Relaxed point defects in Ga12P7SbAs4 (Cm)

Each is one defect in a periodic cell, named by the atoms that it adds and removes. Nearby atoms may have rearranged, and its site needn't be the most stable one. Unless it was free, the lattice is the bulk crystal's, which may come from another functional.

One Sb vacancy (As12Ga36P21Sb2, charge -1), loosely relaxed in r2SCAN+rVV10:
71
Lattice="0 11.7476 0 10.1773 5.8738 -0.0022 0.0028 0 -12.9351" pbc="T T T"
Ga 5.774 5.877 -12.919
Ga 5.821 9.837 -12.889
Ga 5.812 13.68 -12.876
Ga 9.418 11.733 -12.637
P 2.275 3.91 -10.569
P 2.258 7.837 -10.571
P 5.635 5.856 -10.536
Sb 8.915 8.103 -10.472
P 5.596 9.828 -10.521
P 2.141 11.745 -10.543
P 5.578 13.648 -10.507
Sb 8.93 15.383 -10.474
Ga 0.88 5.861 -10.156
Ga 4.509 3.905 -9.801
Ga 4.51 7.805 -9.808
Ga 4.374 11.734 -9.844
Ga 1.191 1.99 -9.68
Ga 1.191 9.752 -9.664
Ga 7.78 5.861 -9.566
Ga 7.719 10.416 -9.554
Ga 7.725 13.08 -9.55
P 0.972 5.873 -7.521
As 4.49 11.751 -7.358
P 1.096 1.954 -7.293
As 4.496 3.912 -7.345
As 4.493 7.826 -7.349
P 1.102 9.798 -7.285
P 7.912 5.874 -7.202
P 7.887 9.832 -7.214
P 7.902 13.672 -7.214
Ga 2.145 3.972 -6.61
Ga 2.145 7.776 -6.61
Ga 5.667 5.869 -6.498
Ga 9.028 7.862 -6.468
Ga 5.661 9.799 -6.48
Ga 2.207 11.755 -6.5
Ga 5.676 13.695 -6.478
Ga 9.033 15.639 -6.463
Ga 9.034 11.747 -6.399
As 2.246 3.926 -4.12
As 5.686 5.862 -4.062
As 2.252 7.82 -4.123
As 2.24 11.75 -4.058
P 9.047 7.844 -4.042
As 5.706 9.797 -4.031
P 9.11 11.735 -4.019
As 5.71 13.679 -4.028
P 9.05 15.627 -4.039
Ga 1.091 1.973 -3.233
Ga 4.534 3.896 -3.242
Ga 1.14 5.876 -3.196
Ga 7.984 5.861 -3.245
Ga 4.54 7.83 -3.243
Ga 1.095 9.775 -3.238
Ga 8.009 9.825 -3.165
Ga 4.521 11.739 -3.201
Ga 8.008 13.642 -3.153
P 1.15 1.973 -0.853
P 7.983 5.876 -0.866
P 1.155 9.795 -0.86
As 4.613 3.891 -0.796
P 1.315 5.888 -0.847
As 4.627 7.874 -0.797
P 8.066 9.899 -0.761
As 4.542 11.759 -0.764
P 8.065 13.598 -0.745
Ga 9.074 7.858 -0.128
Ga 9.081 15.641 -0.131
Ga 2.298 3.884 -0.003
Ga 2.306 7.888 -0.01
Ga 2.198 11.757 0.001

One Sb vacancy (As12Ga36P21Sb2, charge -2, atomic moments summing to 0.6 μB), loosely relaxed in r2SCAN+rVV10:
71
Lattice="0 11.7476 0 10.1773 5.8738 -0.0022 0.0028 0 -12.9351" pbc="T T T"
Ga 2.248 3.921 -12.908
Ga 5.759 5.873 -12.924
Ga 2.255 7.854 -12.912
Ga 5.797 9.816 -12.907
Ga 5.794 13.697 -12.894
Ga 9.222 11.758 -12.544
P 2.277 3.927 -10.537
P 5.646 5.853 -10.538
P 2.259 7.796 -10.537
Sb 8.944 8.089 -10.485
P 5.648 9.827 -10.532
P 2.177 11.737 -10.544
P 5.625 13.652 -10.521
Sb 8.969 15.382 -10.487
Ga 0.774 5.824 -10.01
Ga 4.42 11.735 -9.871
Ga 4.514 3.889 -9.825
Ga 4.52 7.816 -9.826
Ga 1.227 1.987 -9.688
Ga 1.235 9.736 -9.669
Ga 7.794 5.852 -9.58
Ga 7.808 10.438 -9.586
Ga 7.804 13.042 -9.624
As 4.51 3.91 -7.357
P 1.042 5.875 -7.413
As 4.513 7.832 -7.356
As 4.51 11.752 -7.38
P 1.12 1.964 -7.294
P 1.129 9.789 -7.283
P 7.943 13.665 -7.25
P 7.932 5.874 -7.213
P 7.923 9.84 -7.227
Ga 2.177 3.97 -6.555
Ga 2.181 7.78 -6.554
Ga 5.681 5.868 -6.512
Ga 9.049 7.863 -6.478
Ga 5.69 9.802 -6.504
Ga 2.222 11.756 -6.513
Ga 5.711 13.698 -6.518
Ga 9.054 15.636 -6.475
Ga 9.073 11.753 -6.384
As 2.239 3.931 -4.079
As 5.679 5.866 -4.069
As 2.246 7.818 -4.081
P 9.052 7.839 -4.057
As 5.693 9.793 -4.057
As 2.243 11.752 -4.064
As 5.696 13.689 -4.067
P 9.058 15.641 -4.056
P 9.089 11.741 -4.012
Ga 7.979 5.864 -3.257
Ga 1.089 1.97 -3.219
Ga 4.53 3.897 -3.235
Ga 4.533 7.833 -3.23
Ga 1.096 9.782 -3.225
Ga 7.986 9.809 -3.187
Ga 4.527 11.744 -3.214
Ga 7.984 13.673 -3.186
Ga 1.11 5.877 -3.146
P 7.967 5.877 -0.876
P 1.134 1.981 -0.842
As 4.565 3.9 -0.79
P 1.183 5.892 -0.791
As 4.576 7.858 -0.787
P 1.145 9.793 -0.849
P 8.012 9.877 -0.813
As 4.533 11.759 -0.775
P 8.014 13.639 -0.813
Ga 9.047 7.869 -0.148
Ga 9.061 15.64 -0.149
Ga 2.189 11.761 -0.001

One Ga vacancy (As12Ga35P21Sb3, charge -3), relaxed in r2SCAN+rVV10:
71
Lattice="0 11.7476 0 10.1773 5.8738 -0.0022 0.0028 0 -12.9351" pbc="T T T"
Ga 2.214 3.926 -12.902
Ga 2.188 7.851 -12.877
Ga 5.745 9.775 -12.9
Ga 2.178 11.753 -12.871
Ga 5.736 13.694 -12.896
Ga 9.011 15.688 -12.936
Ga 5.751 5.872 -12.847
P 2.323 3.928 -10.523
P 5.851 5.827 -10.514
P 2.275 7.867 -10.5
P 5.641 9.739 -10.525
P 2.236 11.733 -10.495
Sb 9.01 11.784 -10.503
P 5.608 13.659 -10.524
Sb 8.943 7.564 -10.446
Sb 8.702 16.109 -10.367
Ga 4.586 3.972 -9.887
Ga 4.563 7.701 -9.895
Ga 4.485 11.69 -9.846
Ga 1.194 2 -9.702
Ga 1.282 5.883 -9.678
Ga 1.036 9.778 -9.723
Ga 7.821 9.696 -9.605
Ga 7.779 13.844 -9.603
As 4.568 3.936 -7.392
P 8.013 5.868 -7.368
As 4.554 7.79 -7.397
As 4.529 11.732 -7.371
P 1.141 1.974 -7.297
P 1.143 5.876 -7.287
P 1.111 9.785 -7.3
P 7.952 9.764 -7.228
P 7.95 13.721 -7.225
Ga 5.836 5.869 -6.556
Ga 2.266 3.915 -6.531
Ga 9.056 7.756 -6.466
Ga 2.252 7.852 -6.54
Ga 5.7 9.759 -6.541
Ga 2.214 11.742 -6.539
Ga 9.054 11.745 -6.486
Ga 5.704 13.705 -6.538
Ga 9.041 15.729 -6.444
As 2.255 3.917 -4.069
As 5.687 5.864 -4.095
As 2.244 7.84 -4.069
P 9.079 7.83 -4.057
As 5.673 9.77 -4.086
As 2.23 11.738 -4.066
P 9.069 11.741 -4.073
As 5.666 13.683 -4.085
P 9.06 15.651 -4.04
Ga 7.971 9.78 -3.266
Ga 7.962 13.697 -3.252
Ga 1.1 1.962 -3.187
Ga 4.545 3.911 -3.224
Ga 1.099 5.878 -3.207
Ga 7.972 5.874 -3.24
Ga 4.531 7.808 -3.214
Ga 1.076 9.784 -3.165
Ga 4.516 11.723 -3.219
P 7.941 5.904 -0.898
P 7.936 9.799 -0.904
P 7.929 13.729 -0.887
P 1.131 1.97 -0.816
As 4.538 3.921 -0.788
P 1.125 5.884 -0.827
As 4.516 7.818 -0.774
P 1.089 9.8 -0.788
As 4.509 11.735 -0.771
Ga 9.03 11.763 -0.161
Ga 9.055 7.868 -0.068

One Ga vacancy (As12Ga35P21Sb3, charge -2, atomic moments summing to 0.6 μB), relaxed in r2SCAN+rVV10:
71
Lattice="0 11.7476 0 10.1773 5.8738 -0.0022 0.0028 0 -12.9351" pbc="T T T"
Ga 2.201 3.922 -12.904
Ga 5.715 5.878 -12.851
Ga 2.188 7.849 -12.891
Ga 5.742 9.777 -12.908
Ga 2.202 11.754 -12.881
Ga 5.742 13.712 -12.906
P 2.276 3.906 -10.518
P 5.794 5.855 -10.52
Sb 8.963 7.52 -10.473
P 2.254 7.849 -10.51
P 5.621 9.739 -10.531
P 2.293 11.727 -10.499
Sb 8.995 11.759 -10.504
P 5.616 13.703 -10.53
Sb 8.794 16.11 -10.412
Ga 4.548 3.985 -9.873
Ga 4.528 7.719 -9.872
Ga 4.53 11.716 -9.82
Ga 1.228 1.94 -9.666
Ga 1.266 5.87 -9.66
Ga 1.11 9.786 -9.702
Ga 7.765 9.651 -9.571
Ga 7.757 13.854 -9.568
As 4.559 3.944 -7.388
P 8.014 5.873 -7.378
As 4.548 7.793 -7.387
As 4.541 11.738 -7.356
P 1.144 1.966 -7.279
P 1.142 5.874 -7.279
P 1.12 9.784 -7.294
P 7.95 9.758 -7.214
P 7.946 13.738 -7.212
Ga 5.836 5.872 -6.563
Ga 2.265 3.916 -6.521
Ga 2.25 7.848 -6.529
Ga 9.06 7.752 -6.456
Ga 5.696 9.757 -6.526
Ga 2.225 11.737 -6.529
Ga 9.058 11.751 -6.487
Ga 5.696 13.719 -6.524
Ga 9.05 15.746 -6.44
As 2.251 3.913 -4.066
As 5.681 5.865 -4.105
As 2.239 7.835 -4.067
P 9.08 7.83 -4.053
As 5.673 9.773 -4.079
As 2.239 11.737 -4.062
P 9.06 11.742 -4.073
As 5.671 13.692 -4.077
P 9.067 15.654 -4.042
Ga 7.965 5.873 -3.267
Ga 7.971 9.776 -3.265
Ga 7.967 13.705 -3.253
Ga 1.102 1.955 -3.191
Ga 4.54 3.915 -3.228
Ga 1.093 5.873 -3.215
Ga 4.528 7.808 -3.226
Ga 1.084 9.785 -3.173
Ga 4.525 11.73 -3.22
P 7.905 5.896 -0.923
P 7.94 9.795 -0.893
P 7.939 13.737 -0.88
P 1.131 1.961 -0.816
As 4.522 3.923 -0.791
P 1.126 5.883 -0.832
As 4.511 7.828 -0.787
P 1.104 9.807 -0.795
As 4.527 11.747 -0.774
Ga 9.038 11.764 -0.168
Ga 9.044 7.828 -0.12
Ga 9.02 15.714 -0.058

One interstitial P atom (As12Ga36P22Sb3, charge +1), loosely relaxed in r2SCAN+rVV10:
73
Lattice="0 11.7476 0 10.1773 5.8738 -0.0022 0.0028 0 -12.9351" pbc="T T T"
Ga 2.203 3.952 -12.924
Ga 2.191 7.866 -12.896
Ga 5.747 9.806 -12.925
Ga 2.209 11.766 -12.903
Ga 5.76 13.719 -12.913
P 5.456 5.942 -10.659
Sb 9.119 15.557 -10.652
Sb 9.061 11.67 -10.559
P 2.289 3.992 -10.546
P 2.26 7.906 -10.504
P 5.614 9.84 -10.545
P 2.292 11.818 -10.511
P 5.657 13.745 -10.533
Sb 9.013 7.783 -10.346
Ga 4.499 3.937 -9.829
Ga 7.483 5.501 -9.757
Ga 4.488 7.918 -9.811
Ga 4.527 11.801 -9.81
Ga 1.357 2.056 -9.611
Ga 1.285 5.929 -9.624
Ga 1.284 9.886 -9.598
Ga 7.79 13.644 -9.566
Ga 7.696 9.798 -9.506
P 9.297 6.451 -8.051
As 4.606 3.965 -7.374
P 7.592 5.271 -7.443
As 4.528 7.913 -7.366
As 4.524 11.777 -7.356
P 1.17 5.921 -7.266
P 1.382 2.126 -7.248
P 1.11 9.844 -7.25
P 7.922 9.866 -7.191
P 7.949 13.566 -7.224
Ga 2.387 4.057 -6.465
Ga 5.607 5.968 -6.467
Ga 2.227 7.89 -6.504
Ga 9.305 8.145 -6.473
Ga 5.69 9.844 -6.457
Ga 2.241 11.806 -6.477
Ga 5.706 13.716 -6.51
Ga 9.116 11.719 -6.428
Ga 9.065 15.447 -6.446
As 5.664 5.904 -4.059
As 2.255 7.846 -4.069
P 9.095 7.819 -4.118
As 5.676 13.716 -4.088
P 9.072 15.625 -4.078
As 2.262 3.941 -4.034
As 5.68 9.817 -4.041
P 9.092 11.715 -4.047
As 2.261 11.769 -4.043
Ga 7.979 5.858 -3.349
Ga 7.986 9.75 -3.269
Ga 7.962 13.666 -3.3
Ga 1.1 1.974 -3.199
Ga 4.541 3.917 -3.23
Ga 1.118 5.898 -3.196
Ga 4.52 7.869 -3.22
Ga 1.115 9.801 -3.233
Ga 4.539 11.776 -3.201
P 7.926 5.842 -0.956
P 7.952 9.741 -0.878
P 1.152 9.812 -0.862
P 7.93 13.663 -0.944
P 1.131 1.973 -0.802
As 4.522 3.905 -0.802
P 1.143 5.905 -0.831
As 4.503 7.871 -0.793
As 4.532 11.771 -0.766
Ga 9.06 15.619 -0.289
Ga 9.05 7.75 -0.162
Ga 9.06 11.722 -0.206
Ga 5.703 5.89 -0.084

One interstitial P atom (As12Ga36P22Sb3, charge +3), loosely relaxed in r2SCAN+rVV10:
73
Lattice="0 11.7476 0 10.1773 5.8738 -0.0022 0.0028 0 -12.9351" pbc="T T T"
Ga 2.234 3.922 -12.915
Ga 5.769 5.891 -12.923
Ga 5.752 13.709 -12.923
P 2.3 7.888 -10.561
P 5.415 9.806 -10.647
P 2.282 11.693 -10.559
P 2.282 3.918 -10.513
P 5.633 5.88 -10.541
Sb 9.047 7.8 -10.497
Sb 9.065 11.803 -10.502
P 5.618 13.708 -10.542
Sb 9.037 15.668 -10.545
Ga 4.53 3.922 -9.789
Ga 4.488 7.79 -9.808
Ga 4.475 11.807 -9.799
Ga 7.414 9.764 -9.66
Ga 1.408 1.873 -9.627
Ga 1.401 5.96 -9.644
Ga 1.26 9.782 -9.608
Ga 7.695 5.827 -9.457
Ga 7.688 13.754 -9.466
P 9.733 9.814 -8.8
As 4.523 7.794 -7.367
As 4.52 11.8 -7.366
P 1.152 1.954 -7.267
As 4.543 3.924 -7.342
P 1.143 5.846 -7.281
P 1.129 9.775 -7.26
P 8.06 9.766 -7.25
P 7.925 5.843 -7.15
P 7.917 13.727 -7.157
Ga 2.271 3.907 -6.468
Ga 2.233 7.846 -6.473
Ga 5.526 9.797 -6.517
Ga 2.229 11.709 -6.469
Ga 5.689 5.86 -6.439
Ga 9.098 7.735 -6.39
Ga 9.089 11.829 -6.386
Ga 5.683 13.733 -6.438
Ga 9.082 15.654 -6.402
As 5.71 9.789 -4.107
As 2.274 3.912 -4.039
As 5.693 5.86 -4.03
As 2.268 7.826 -4.047
P 9.1 7.813 -4.032
As 2.261 11.738 -4.044
P 9.095 11.748 -4.026
As 5.684 13.715 -4.03
P 9.077 15.652 -4.024
Ga 8.001 9.779 -3.307
Ga 1.134 1.958 -3.2
Ga 4.541 3.917 -3.185
Ga 1.133 5.866 -3.198
Ga 7.986 5.868 -3.249
Ga 4.554 7.822 -3.246
Ga 1.109 9.781 -3.213
Ga 4.548 11.75 -3.248
Ga 7.977 13.696 -3.247
P 7.965 5.898 -0.871
P 7.922 9.795 -0.933
P 7.949 13.702 -0.868
P 1.168 1.969 -0.821
As 4.554 3.931 -0.753
P 1.159 5.869 -0.819
As 4.53 7.823 -0.807
P 1.144 9.79 -0.845
As 4.526 11.771 -0.811
Ga 9.086 7.882 -0.24
Ga 9.073 11.714 -0.242
Ga 9.069 15.668 -0.204
Ga 5.71 9.799 -0.088
Ga 2.207 7.845 -0.012
Ga 2.207 11.737 -0.012

One interstitial P atom (As12Ga36P22Sb3, charge -1), loosely relaxed in r2SCAN+rVV10:
73
Lattice="0 11.7476 0 10.1773 5.8738 -0.0022 0.0028 0 -12.9351" pbc="T T T"
Ga 5.746 5.884 -12.922
Ga 2.171 7.852 -12.902
Ga 5.724 9.794 -12.882
Ga 5.704 13.701 -12.908
P 2.408 4.166 -10.734
P 5.699 5.924 -10.551
P 2.27 11.791 -10.588
P 2.268 7.913 -10.525
Sb 9.147 7.87 -10.487
P 5.62 9.796 -10.509
Sb 9.01 11.768 -10.543
P 5.587 13.711 -10.528
Sb 9.006 15.683 -10.517
Ga 1.492 2.209 -9.902
Ga 4.565 3.986 -9.849
Ga 4.504 7.827 -9.825
Ga 4.464 11.744 -9.79
Ga 1.265 5.946 -9.686
Ga 1.241 9.866 -9.612
Ga 7.805 5.933 -9.505
Ga 7.755 9.781 -9.548
Ga 7.712 13.716 -9.55
P 2.176 2.171 -7.739
P 0.432 0.903 -7.473
As 4.537 3.953 -7.394
As 4.513 7.781 -7.365
P 1.05 5.867 -7.323
P 1.06 9.505 -7.278
As 4.357 11.66 -7.324
P 7.851 5.79 -7.177
P 7.905 9.744 -7.201
P 7.802 13.642 -7.211
Ga 2.225 4.063 -6.537
Ga 5.669 5.834 -6.5
Ga 2.227 7.69 -6.516
Ga 5.645 9.767 -6.523
Ga 8.989 11.721 -6.478
Ga 5.534 13.648 -6.546
Ga 8.991 15.573 -6.476
Ga 2.045 11.42 -6.375
Ga 8.919 7.765 -6.34
As 2.204 3.916 -4.099
As 5.63 5.868 -4.072
As 2.229 7.815 -4.076
As 5.633 9.76 -4.078
P 9.015 11.738 -4.08
As 5.615 13.68 -4.109
P 9.023 15.644 -4.073
P 8.998 7.83 -3.997
As 2.213 11.713 -3.993
Ga 4.501 3.898 -3.264
Ga 7.919 5.849 -3.262
Ga 7.909 9.795 -3.253
Ga 7.909 13.698 -3.297
Ga 1.053 1.956 -3.239
Ga 1.05 5.883 -3.248
Ga 4.496 7.815 -3.196
Ga 1.047 9.752 -3.203
Ga 4.514 11.72 -3.215
P 1.132 1.998 -0.862
P 1.082 5.927 -0.889
P 7.934 5.898 -0.902
P 7.903 9.802 -0.895
P 7.888 13.719 -0.923
As 4.548 3.925 -0.838
As 4.501 7.838 -0.762
P 1.091 9.79 -0.837
As 4.509 11.74 -0.782
Ga 9.051 7.861 -0.152
Ga 9.009 11.764 -0.196
Ga 9.009 15.669 -0.172
Ga 2.217 4.007 -0.12
Ga 2.176 11.753 -0.013

One interstitial P atom (As12Ga36P22Sb3, charge -3), loosely relaxed in r2SCAN+rVV10:
73
Lattice="0 11.7476 0 10.1773 5.8738 -0.0022 0.0028 0 -12.9351" pbc="T T T"
Ga 2.294 3.896 -12.925
Ga 5.796 5.852 -12.916
Ga 9.56 16.515 -12.816
Ga 1.513 11.714 -12.686
Sb 9.075 7.802 -10.573
P 5.672 9.778 -10.557
Sb 9.066 11.714 -10.576
P 2.336 3.935 -10.519
P 5.666 5.868 -10.522
P 2.274 7.895 -10.537
P 2.29 11.767 -10.459
P 5.649 13.689 -10.541
Sb 8.992 15.623 -10.48
Ga 4.521 7.837 -9.857
Ga 4.564 3.908 -9.806
Ga 4.541 11.734 -9.848
Ga 1.308 5.907 -9.668
Ga 1.307 1.987 -9.623
Ga 1.242 9.821 -9.578
Ga 7.795 9.752 -9.558
Ga 7.782 5.865 -9.505
Ga 7.739 13.632 -9.537
As 4.537 7.841 -7.373
As 4.563 11.755 -7.372
P 1.161 2.001 -7.265
As 4.573 3.92 -7.347
P 1.176 5.895 -7.286
P 7.946 5.917 -7.174
P 1.153 9.821 -7.222
P 7.949 9.799 -7.203
P 7.971 13.705 -7.201
Ga 2.274 3.945 -6.479
Ga 5.698 5.898 -6.467
Ga 2.253 7.856 -6.457
Ga 5.695 9.793 -6.477
Ga 9.112 11.748 -6.458
Ga 2.271 11.796 -6.467
Ga 5.724 13.7 -6.478
Ga 9.104 7.861 -6.434
Ga 9.077 15.692 -6.436
P 9.119 7.815 -4.06
P 9.123 11.716 -4.079
As 5.695 13.693 -4.061
P 9.093 15.647 -4.077
As 2.299 3.908 -4.04
As 5.685 5.888 -4.043
As 2.267 7.831 -4.02
As 5.678 9.78 -4.05
As 2.263 11.695 -4.048
Ga 8.001 5.846 -3.289
Ga 7.991 9.772 -3.307
Ga 7.997 13.67 -3.296
Ga 1.17 1.926 -3.201
Ga 4.584 3.909 -3.177
Ga 1.147 5.859 -3.165
Ga 4.538 7.832 -3.123
Ga 4.55 11.747 -3.148
Ga 1.085 9.721 -2.972
P 2.541 10.146 -1.062
P 7.927 9.812 -0.961
P 8.095 13.627 -0.958
P 10.124 14.614 -1.003
P 7.932 6.009 -0.944
P 1.163 2.024 -0.83
P 1.236 5.804 -0.805
As 4.641 3.853 -0.74
As 4.531 7.758 -0.693
As 4.538 11.751 -0.735
Ga 9.056 7.944 -0.259
Ga 9.116 11.663 -0.26
Ga 2.049 7.999 -0.006
Ga 5.754 9.779 -0.036
Ga 5.93 13.61 -0.006

One interstitial P atom (As12Ga36P22Sb3, charge +2, atomic moments summing to 0.6 μB), loosely relaxed in r2SCAN+rVV10:
73
Lattice="0 11.7476 0 10.1773 5.8738 -0.0022 0.0028 0 -12.9351" pbc="T T T"
Ga 2.231 3.919 -12.909
Ga 5.773 5.875 -12.908
Ga 2.216 7.843 -12.926
Ga 2.214 11.733 -12.913
Ga 5.771 13.72 -12.917
Sb 9.145 11.988 -10.676
Sb 9.127 7.763 -10.623
P 5.614 9.779 -10.579
P 2.361 3.902 -10.518
P 5.655 5.882 -10.525
P 2.355 7.898 -10.543
P 2.351 11.662 -10.532
P 5.655 13.686 -10.533
Sb 9.038 15.73 -10.543
Ga 4.582 3.912 -9.781
Ga 4.547 7.824 -9.779
Ga 4.551 11.743 -9.774
Ga 1.428 1.846 -9.631
Ga 1.472 5.945 -9.608
Ga 1.277 9.773 -9.598
P 9.775 9.913 -9.472
Ga 7.715 13.798 -9.452
Ga 7.707 5.893 -9.444
Ga 7.464 9.703 -9.276
P 1.118 1.94 -7.277
As 4.527 3.911 -7.335
P 1.103 5.851 -7.271
As 4.497 7.812 -7.331
As 4.511 11.751 -7.33
P 1.132 9.772 -7.248
P 7.917 13.709 -7.151
P 7.916 5.87 -7.142
P 7.799 9.763 -7.001
Ga 2.223 3.9 -6.504
Ga 5.663 5.866 -6.453
Ga 2.206 7.807 -6.476
Ga 2.213 11.739 -6.477
Ga 5.663 13.702 -6.459
Ga 9.066 7.809 -6.411
Ga 5.535 9.776 -6.369
Ga 9.035 11.744 -6.43
Ga 9.08 15.661 -6.426
As 2.257 3.896 -4.061
P 9.068 11.74 -4.052
P 9.065 15.655 -4.052
As 5.665 5.865 -4.038
As 2.244 7.819 -4.038
P 9.077 7.821 -4.036
As 5.615 9.78 -3.97
As 2.24 11.73 -4.039
As 5.657 13.694 -4.044
Ga 7.963 5.863 -3.285
Ga 7.949 9.781 -3.316
Ga 7.955 13.706 -3.299
Ga 1.113 1.947 -3.206
Ga 4.531 3.907 -3.203
Ga 1.111 5.851 -3.229
Ga 4.509 7.796 -3.171
Ga 1.089 9.775 -3.205
Ga 4.504 11.761 -3.177
P 7.946 5.891 -0.92
P 7.938 9.802 -0.946
P 7.944 13.731 -0.934
P 1.174 1.959 -0.825
As 4.547 3.926 -0.763
P 1.179 5.872 -0.849
P 1.145 9.789 -0.832
As 4.54 7.822 -0.745
As 4.534 11.772 -0.747
Ga 9.075 7.858 -0.295
Ga 9.077 11.756 -0.339
Ga 9.061 15.682 -0.216
Ga 5.756 9.798 -0.034

One interstitial P atom (As12Ga36P22Sb3, charge -2, atomic moments summing to 0.6 μB), loosely relaxed in r2SCAN+rVV10:
73
Lattice="0 11.7476 0 10.1773 5.8738 -0.0022 0.0028 0 -12.9351" pbc="T T T"
Ga 2.322 3.894 -12.908
Ga 5.868 5.88 -12.898
Ga 1.945 7.877 -12.896
Ga 5.908 13.694 -12.897
Ga 9.76 16.53 -12.91
Ga 1.951 11.772 -12.785
Sb 9.078 7.847 -10.556
Sb 9.063 11.733 -10.569
P 2.352 3.934 -10.513
P 5.684 5.882 -10.514
P 2.268 7.876 -10.522
P 5.658 9.792 -10.537
P 5.663 13.71 -10.518
Sb 9.035 15.702 -10.539
P 2.314 11.766 -10.448
Ga 4.523 7.839 -9.851
Ga 4.576 3.928 -9.792
Ga 4.555 11.749 -9.805
Ga 1.303 5.888 -9.655
Ga 1.314 1.992 -9.626
Ga 1.25 9.816 -9.575
Ga 7.783 13.693 -9.568
Ga 7.799 5.9 -9.502
Ga 7.78 9.787 -9.546
As 4.532 7.845 -7.368
P 1.161 1.993 -7.265
As 4.573 3.935 -7.337
P 1.164 5.881 -7.283
As 4.55 11.764 -7.345
P 7.952 5.925 -7.175
P 1.153 9.816 -7.222
P 7.934 9.809 -7.197
P 7.965 13.721 -7.222
Ga 2.273 3.936 -6.481
Ga 5.706 5.908 -6.463
Ga 2.246 7.839 -6.473
Ga 5.681 9.799 -6.466
Ga 2.254 11.79 -6.453
Ga 9.099 11.757 -6.466
Ga 5.719 13.71 -6.482
Ga 9.073 15.694 -6.451
Ga 9.102 7.873 -6.44
P 9.106 7.837 -4.062
P 9.106 11.721 -4.083
As 5.646 13.672 -4.058
P 9.036 15.634 -4.088
As 2.301 3.893 -4.042
As 5.691 5.895 -4.036
As 2.274 7.795 -4.041
As 5.651 9.797 -4.033
As 2.197 11.667 -4.028
Ga 8.008 5.868 -3.289
Ga 7.968 9.784 -3.304
Ga 7.947 13.651 -3.31
Ga 1.151 1.932 -3.203
Ga 4.587 3.916 -3.182
Ga 1.136 5.84 -3.186
Ga 4.541 7.835 -3.119
Ga 4.467 11.736 -3.135
Ga 1.011 9.637 -3.04
P 2.474 9.896 -1.128
P 7.882 9.8 -0.952
P 8.044 13.576 -0.966
P 10.051 14.537 -1.013
P 8.023 6.009 -0.939
P 1.178 2.031 -0.824
P 1.202 5.752 -0.819
As 4.66 3.911 -0.741
As 4.532 7.767 -0.689
As 4.53 11.835 -0.698
Ga 9.066 7.961 -0.232
Ga 9.089 11.626 -0.244
Ga 5.699 9.798 -0.003

One interstitial As atom (As13Ga36P21Sb3, charge +1), loosely relaxed in r2SCAN+rVV10:
73
Lattice="0 11.7476 0 10.1773 5.8738 -0.0022 0.0028 0 -12.9351" pbc="T T T"
Ga 2.206 3.957 -12.922
Ga 2.19 7.87 -12.896
Ga 5.748 9.807 -12.92
Ga 2.21 11.769 -12.901
Ga 5.762 13.724 -12.912
P 5.441 5.948 -10.673
Sb 9.117 15.558 -10.66
Sb 9.054 11.676 -10.557
P 2.29 4.002 -10.547
P 2.257 7.91 -10.505
P 5.616 9.843 -10.541
P 2.293 11.822 -10.509
P 5.659 13.753 -10.532
Sb 9.012 7.795 -10.38
Ga 4.498 3.943 -9.824
Ga 7.48 5.527 -9.801
Ga 4.485 7.924 -9.812
Ga 4.529 11.807 -9.813
Ga 1.354 2.067 -9.622
Ga 1.28 5.933 -9.626
Ga 1.283 9.889 -9.6
Ga 7.791 13.653 -9.563
Ga 7.703 9.796 -9.506
As 9.365 6.365 -8.037
P 7.487 5.156 -7.494
As 4.591 3.961 -7.371
As 4.524 7.916 -7.367
As 4.537 11.774 -7.36
P 1.165 5.923 -7.266
P 1.386 2.128 -7.249
P 1.115 9.844 -7.247
P 7.928 9.845 -7.189
P 7.954 13.549 -7.221
Ga 2.378 4.061 -6.459
Ga 5.597 5.972 -6.462
Ga 2.228 7.884 -6.496
Ga 5.695 9.84 -6.458
Ga 2.261 11.81 -6.475
Ga 5.708 13.716 -6.513
Ga 9.307 8.136 -6.428
Ga 9.114 11.702 -6.426
Ga 9.058 15.436 -6.444
As 5.667 5.911 -4.058
As 2.254 7.847 -4.064
P 9.102 7.827 -4.087
As 5.677 13.72 -4.091
P 9.071 15.634 -4.079
As 2.263 3.947 -4.03
As 5.684 9.821 -4.041
P 9.092 11.718 -4.045
As 2.265 11.775 -4.041
Ga 7.98 5.865 -3.341
Ga 7.986 9.76 -3.258
Ga 7.962 13.67 -3.303
Ga 1.112 1.979 -3.188
Ga 4.545 3.922 -3.233
Ga 1.115 5.901 -3.19
Ga 4.521 7.875 -3.221
Ga 1.117 9.807 -3.236
Ga 4.543 11.78 -3.197
P 7.926 5.843 -0.952
P 7.95 9.744 -0.874
P 1.155 9.817 -0.865
P 7.931 13.665 -0.947
P 1.134 1.977 -0.798
As 4.521 3.906 -0.805
P 1.142 5.908 -0.826
As 4.502 7.878 -0.797
As 4.534 11.773 -0.761
Ga 9.063 15.618 -0.294
Ga 9.052 7.754 -0.168
Ga 9.059 11.724 -0.204
Ga 5.696 5.894 -0.093
